Relaxed structures: Au4In3Sn2Sb

In Au4In3Sn2Sb, every Au atom was replaced by Cu, Pd or Ag. Each began in the structure of Au4In3Sn2Sb, and the atoms and the lattice relaxed within its symmetry.

Au4In3Sn2Sb (P3m1), relaxed in PBEsol (VASP):
{"group": "P3m1", "cell": {"a": 4.518, "c": 13.199}, "sites": [["Au", "1b", "1/3", "2/3", 0.0002], ["Au", "1b", "1/3", "2/3", 0.2142], ["Au", "1c", "2/3", "1/3", 0.4983], ["Au", "1c", "2/3", "1/3", 0.713], ["In", "1b", "1/3", "2/3", 0.43], ["In", "1b", "1/3", "2/3", 0.786], ["In", "1c", "2/3", "1/3", 0.9261], ["Sb", "1a", 0, 0, 0.6085], ["Sn", "1a", 0, 0, 0.1002], ["Sn", "1c", "2/3", "1/3", 0.2853]]}

Cu4In3Sn2Sb (P3m1), relaxed in PBEsol (VASP):
{"group": "P3m1", "cell": {"a": 4.279, "c": 12.566}, "sites": [["Cu", "1b", "1/3", "2/3", 0.0081], ["Cu", "1b", "1/3", "2/3", 0.206], ["Cu", "1c", "2/3", "1/3", 0.5072], ["Cu", "1c", "2/3", "1/3", 0.705], ["In", "1b", "1/3", "2/3", 0.4271], ["In", "1b", "1/3", "2/3", 0.7888], ["In", "1c", "2/3", "1/3", 0.9253], ["Sb", "1a", 0, 0, 0.6084], ["Sn", "1a", 0, 0, 0.0994], ["Sn", "1c", "2/3", "1/3", 0.2865]]}

Pd4In3Sn2Sb (P3m1), relaxed in PBEsol (VASP):
{"group": "P3m1", "cell": {"a": 4.249, "c": 13.362}, "sites": [["In", "1b", "1/3", "2/3", 0.4227], ["In", "1b", "1/3", "2/3", 0.7929], ["In", "1c", "2/3", "1/3", 0.9201], ["Pd", "1b", "1/3", "2/3", 0.0054], ["Pd", "1b", "1/3", "2/3", 0.2099], ["Pd", "1c", "2/3", "1/3", 0.5036], ["Pd", "1c", "2/3", "1/3", 0.7061], ["Sb", "1a", 0, 0, 0.6079], ["Sn", "1a", 0, 0, 0.1028], ["Sn", "1c", "2/3", "1/3", 0.2903]]}

Ag4In3Sn2Sb (P3m1), relaxed in PBEsol (VASP):
{"group": "P3m1", "cell": {"a": 4.496, "c": 13.353}, "sites": [["Ag", "1b", "1/3", "2/3", 0.003], ["Ag", "1b", "1/3", "2/3", 0.2093], ["Ag", "1c", "2/3", "1/3", 0.5031], ["Ag", "1c", "2/3", "1/3", 0.7098], ["In", "1b", "1/3", "2/3", 0.4256], ["In", "1b", "1/3", "2/3", 0.7886], ["In", "1c", "2/3", "1/3", 0.924], ["Sb", "1a", 0, 0, 0.609], ["Sn", "1a", 0, 0, 0.1009], ["Sn", "1c", "2/3", "1/3", 0.2883]]}

Pd4In3Sn2Sb (P3m1), held on the lattice of Au4In3Sn2Sb, relaxed in r2SCAN (VASP):
{"group": "P3m1", "cell": {"a": 4.548, "c": 13.331}, "sites": [["In", "1b", "1/3", "2/3", 0.4264], ["In", "1b", "1/3", "2/3", 0.7866], ["In", "1c", "2/3", "1/3", 0.9236], ["Pd", "1b", "1/3", "2/3", 0.0006], ["Pd", "1b", "1/3", "2/3", 0.211], ["Pd", "1c", "2/3", "1/3", 0.4978], ["Pd", "1c", "2/3", "1/3", 0.7071], ["Sb", "1a", 0, 0, 0.6168], ["Sn", "1a", 0, 0, 0.1058], ["Sn", "1c", "2/3", "1/3", 0.286]]}

Pd4In3Sn2Sb (P3m1), held on the lattice of Au4In3Sn2Sb, relaxed in PBEsol (VASP):
{"group": "P3m1", "cell": {"a": 4.518, "c": 13.2}, "sites": [["In", "1b", "1/3", "2/3", 0.4277], ["In", "1b", "1/3", "2/3", 0.7864], ["In", "1c", "2/3", "1/3", 0.9244], ["Pd", "1b", "1/3", "2/3", 0.0021], ["Pd", "1b", "1/3", "2/3", 0.2119], ["Pd", "1c", "2/3", "1/3", 0.4996], ["Pd", "1c", "2/3", "1/3", 0.7073], ["Sb", "1a", 0, 0, 0.611], ["Sn", "1a", 0, 0, 0.1054], ["Sn", "1c", "2/3", "1/3", 0.286]]}
